Relaxed structures: Pna21 MgGeN2(010) on R-3c Fe2O3(01-12)

1 cell of MgGeN2(010) on 1 of Fe2O3(01-12), with [001] along [2-1-10]; the film is strained by −1.7% and −3.3% in the plane and +2.2% along its normal. The learned potential PET-MAD placed the film on the substrate, for up to three pairs of terminations. DFT then relaxed up to 6 Å on each side of the interface, with the rest of the substrate held and the rest of the film rigid, and the same atoms of each slab alone.

The interface (24 Fe, 12 Ge, 12 Mg, 24 N and 36 O atoms), relaxed in r2SCAN+rVV10:
108
Lattice="4.9925 0 0 0 5.3997 0 0 0 53.76" pbc="T T F"
O 1.752 1.476 6.635
O 0.748 4.176 6.634
Fe 0.171 0.567 7.054
Fe 2.327 3.267 7.055
O 4.027 2.062 7.601
O 3.464 4.761 7.601
Fe 2.541 0.875 8.408
Fe 4.95 3.574 8.407
O 0.787 0.126 8.846
O 1.712 2.824 8.846
O 3.268 1.038 10.191
O 4.223 3.739 10.19
Fe 0.003 0.26 10.564
Fe 2.494 2.961 10.565
O 0.962 1.763 11.289
O 1.534 4.463 11.289
Fe 2.496 0.539 12.062
Fe 0 3.239 12.062
O 3.263 2.472 12.413
O 4.225 5.172 12.413
O 1.729 0.662 13.822
O 0.767 3.362 13.822
Fe 2.496 2.595 14.173
Fe 0 5.295 14.173
O 4.03 1.371 14.945
O 3.458 4.071 14.945
Fe 2.496 0.147 15.718
Fe 0 2.847 15.718
O 1.729 2.08 16.069
O 0.767 4.78 16.069
O 3.263 0.27 17.478
O 4.225 2.97 17.478
Fe 2.496 2.203 17.829
Fe 0 4.903 17.829
O 0.962 0.98 18.601
O 1.534 3.679 18.601
Fe 0 2.455 19.374
Fe 2.496 5.155 19.374
O 3.263 1.689 19.725
O 4.225 4.389 19.725
O 0.767 2.578 21.134
O 1.729 5.278 21.134
Fe 2.496 1.812 21.485
Fe 0 4.511 21.485
O 4.031 0.594 22.248
O 3.462 3.295 22.25
Fe 4.984 2.078 23.022
Fe 2.513 4.777 23.011
O 1.722 1.314 23.355
O 0.785 4.019 23.358
O 4.221 2.224 24.754
O 3.281 4.956 24.782
Fe 2.488 1.462 25.092
Fe 0.049 4.221 25.098
O 0.966 0.284 25.927
O 1.563 2.946 25.879
Fe 2.592 4.36 26.628
Fe 0.004 1.841 26.69
O 4.372 3.68 26.937
O 3.198 1.139 27.041
N 2.296 4.546 28.501
Mg 0.129 4.572 28.494
Ge 2.309 0.954 28.619
N 0.496 1.325 28.6
N 2.972 1.75 30.104
Ge 4.794 1.907 30.22
Mg 2.323 3.681 30.268
N 0.222 3.687 30.389
N 0.278 0.978 31.767
Mg 2.341 1.038 31.937
Ge 4.761 4.592 31.92
N 2.926 4.49 32.06
N 0.432 3.884 33.482
Mg 4.827 1.915 33.596
Ge 2.27 3.791 33.618
N 2.76 2.006 33.738
N 2.76 4.706 35.164
Ge 2.271 1.091 35.286
Mg 4.827 4.615 35.307
N 0.431 1.175 35.419
N 2.929 1.789 36.854
Ge 4.769 1.873 36.987
Mg 2.329 3.748 36.965
N 0.266 3.657 37.109
N 0.266 0.957 38.533
Mg 2.329 1.048 38.676
Ge 4.768 4.572 38.655
N 2.928 4.488 38.786
N 0.43 3.874 40.224
Mg 4.827 1.915 40.334
Ge 2.27 3.791 40.355
N 2.76 2.006 40.476
N 2.76 4.706 41.902
Ge 2.271 1.091 42.024
Mg 4.827 4.615 42.045
N 0.431 1.175 42.157
N 2.926 1.784 43.594
Ge 4.763 1.874 43.722
Mg 2.335 3.743 43.664
N 0.267 3.663 43.843
N 0.25 0.972 45.278
Mg 2.321 1.019 45.441
Ge 4.788 4.584 45.388
N 2.949 4.509 45.493
Ge 2.186 3.523 46.795
N 0.439 3.864 46.953
Mg 4.767 1.92 47.093
N 2.746 1.938 47.244

The strained slab of Pna21 MgGeN2(010) alone (12 Ge, 12 Mg and 24 N atoms), relaxed in r2SCAN+rVV10:
48
Lattice="4.9925 0 0 0 5.3997 0 0 0 32" pbc="T T F"
N 2.752 4.647 6.562
Mg 4.778 4.633 6.708
N 0.443 1.175 6.867
Ge 2.193 0.839 7.005
N 2.95 1.824 8.322
Ge 4.79 1.902 8.422
Mg 2.327 3.74 8.367
N 0.258 3.691 8.532
N 0.27 0.987 9.98
Mg 2.339 1.061 10.146
Ge 4.769 4.596 10.087
N 2.93 4.5 10.223
N 0.436 3.895 11.658
Mg 4.832 1.933 11.776
Ge 2.275 3.809 11.798
N 2.765 2.024 11.918
N 2.765 4.724 13.344
Ge 2.276 1.109 13.466
Mg 4.832 4.633 13.487
N 0.436 1.193 13.599
N 2.934 1.807 15.034
Mg 2.334 3.766 15.145
Ge 4.773 1.891 15.167
N 0.271 3.675 15.289
N 0.27 0.975 16.713
Ge 4.773 4.59 16.835
Mg 2.334 1.066 16.856
N 2.933 4.506 16.966
N 0.435 3.892 18.404
Mg 4.832 1.933 18.514
Ge 2.275 3.809 18.535
N 2.765 2.024 18.656
N 2.765 4.724 20.082
Ge 2.276 1.109 20.204
Mg 4.832 4.633 20.225
N 0.436 1.193 20.337
N 2.931 1.802 21.774
Mg 2.34 3.761 21.844
Ge 4.768 1.892 21.902
N 0.272 3.68 22.023
N 0.255 0.99 23.457
Mg 2.325 1.037 23.621
Ge 4.793 4.602 23.568
N 2.954 4.527 23.673
Ge 2.19 3.541 24.975
N 0.444 3.881 25.133
Mg 4.771 1.938 25.273
N 2.751 1.956 25.424

The interface (24 Fe, 12 Ge, 12 Mg, 24 N and 36 O atoms), relaxed in r2SCAN+rVV10:
108
Lattice="4.9925 0 0 0 5.3997 0 0 0 53.76" pbc="T T F"
O 1.752 1.476 6.629
O 0.748 4.176 6.628
Fe 0.171 0.567 7.048
Fe 2.327 3.267 7.049
O 4.027 2.062 7.595
O 3.464 4.761 7.595
Fe 2.541 0.875 8.402
Fe 4.95 3.574 8.401
O 0.787 0.126 8.84
O 1.712 2.824 8.84
O 3.268 1.038 10.185
O 4.223 3.739 10.184
Fe 0.003 0.26 10.558
Fe 2.494 2.961 10.559
O 0.962 1.763 11.283
O 1.534 4.463 11.283
Fe 2.496 0.539 12.056
Fe 0 3.239 12.056
O 3.263 2.472 12.407
O 4.225 5.172 12.407
O 1.729 0.662 13.816
O 0.767 3.362 13.816
Fe 2.496 2.595 14.167
Fe 0 5.295 14.167
O 4.03 1.371 14.939
O 3.458 4.071 14.939
Fe 2.496 0.147 15.712
Fe 0 2.847 15.712
O 1.729 2.08 16.063
O 0.767 4.78 16.063
O 3.263 0.27 17.472
O 4.225 2.97 17.472
Fe 2.496 2.203 17.823
Fe 0 4.903 17.823
O 0.962 0.98 18.596
O 1.534 3.679 18.596
Fe 0 2.455 19.368
Fe 2.496 5.155 19.368
O 3.263 1.689 19.719
O 4.225 4.389 19.719
O 0.767 2.578 21.128
O 1.729 5.278 21.128
Fe 2.496 1.812 21.479
Fe 0 4.511 21.479
O 4.028 0.592 22.243
O 3.459 3.297 22.244
Fe 4.979 2.077 23.016
Fe 2.507 4.779 23.006
O 1.72 1.321 23.348
O 0.784 4.013 23.354
O 4.211 2.219 24.747
O 3.268 4.959 24.777
Fe 2.471 1.485 25.087
Fe 0.032 4.205 25.094
O 0.971 0.268 25.878
O 1.562 2.969 25.922
Fe 2.564 4.416 26.626
Fe 4.979 1.827 26.7
O 4.327 3.681 26.919
O 3.145 1.107 27.032
N 0.443 1.281 28.474
Mg 4.752 4.701 28.537
Ge 2.222 1.082 28.631
N 2.607 4.682 28.709
N 2.743 2.031 30.115
Ge 2.18 3.793 30.248
Mg 4.781 1.976 30.251
N 0.35 3.923 30.375
N 2.855 4.526 31.792
Mg 2.266 1.083 31.916
Ge 4.694 4.626 31.934
N 0.195 1.014 32.057
N 0.19 3.715 33.48
Ge 4.698 1.923 33.601
Mg 2.262 3.8 33.623
N 2.858 1.84 33.735
N 0.364 1.226 35.17
Ge 2.203 1.142 35.303
Mg 4.757 4.667 35.281
N 2.693 4.758 35.425
N 2.693 2.058 36.849
Mg 4.756 1.967 36.992
Ge 2.203 3.842 36.97
N 0.363 3.926 37.102
N 2.857 4.54 38.539
Mg 2.262 1.1 38.649
Ge 4.698 4.624 38.671
N 0.195 1.008 38.792
N 0.195 3.708 40.218
Ge 4.698 1.923 40.339
Mg 2.262 3.8 40.361
N 2.858 1.84 40.472
N 0.364 1.226 41.908
Ge 2.203 1.142 42.041
Mg 4.757 4.667 42.019
N 2.693 4.758 42.163
N 2.683 2.054 43.589
Mg 4.756 1.983 43.696
Ge 2.203 3.846 43.707
N 0.364 3.942 43.839
N 2.859 4.548 45.278
Mg 2.247 1.098 45.421
Ge 4.691 4.648 45.403
N 0.21 1.025 45.512
Ge 4.499 2.093 46.814
N 0.204 3.754 46.947
Mg 2.217 3.759 47.098
N 2.835 1.836 47.244

The strained slab of Pna21 MgGeN2(010) alone (12 Ge, 12 Mg and 24 N atoms), relaxed in r2SCAN+rVV10:
48
Lattice="4.9925 0 0 0 5.3997 0 0 0 32" pbc="T T F"
N 0.331 1.254 6.562
Mg 4.708 4.729 6.71
N 2.697 4.737 6.87
Ge 2 1.006 6.984
N 2.699 2.066 8.304
Mg 4.737 1.991 8.383
Ge 2.188 3.844 8.409
N 0.351 3.942 8.534
N 2.849 4.55 9.981
Mg 2.253 1.109 10.117
Ge 4.69 4.647 10.104
N 0.181 1.041 10.226
N 0.186 3.738 11.657
Ge 4.694 1.946 11.782
Mg 2.258 3.822 11.803
N 2.854 1.863 11.915
N 0.36 1.248 13.35
Ge 2.199 1.164 13.483
Mg 4.753 4.689 13.461
N 2.689 4.78 13.605
N 2.689 2.08 15.029
Mg 4.753 1.989 15.172
Ge 2.199 3.865 15.15
N 0.359 3.949 15.282
N 2.854 4.563 16.72
Mg 2.258 1.123 16.83
Ge 4.694 4.646 16.851
N 0.191 1.031 16.972
N 0.191 3.731 18.398
Ge 4.694 1.946 18.52
Mg 2.258 3.822 18.541
N 2.854 1.863 18.653
N 0.36 1.248 20.088
Ge 2.199 1.164 20.221
Mg 4.753 4.689 20.199
N 2.689 4.78 20.343
N 2.679 2.077 21.769
Mg 4.752 2.006 21.876
Ge 2.199 3.868 21.887
N 0.36 3.964 22.02
N 2.855 4.571 23.458
Mg 2.243 1.121 23.601
Ge 4.687 4.67 23.583
N 0.206 1.048 23.692
Ge 4.495 2.115 24.994
N 0.201 3.777 25.127
Mg 2.213 3.781 25.278
N 2.831 1.859 25.425
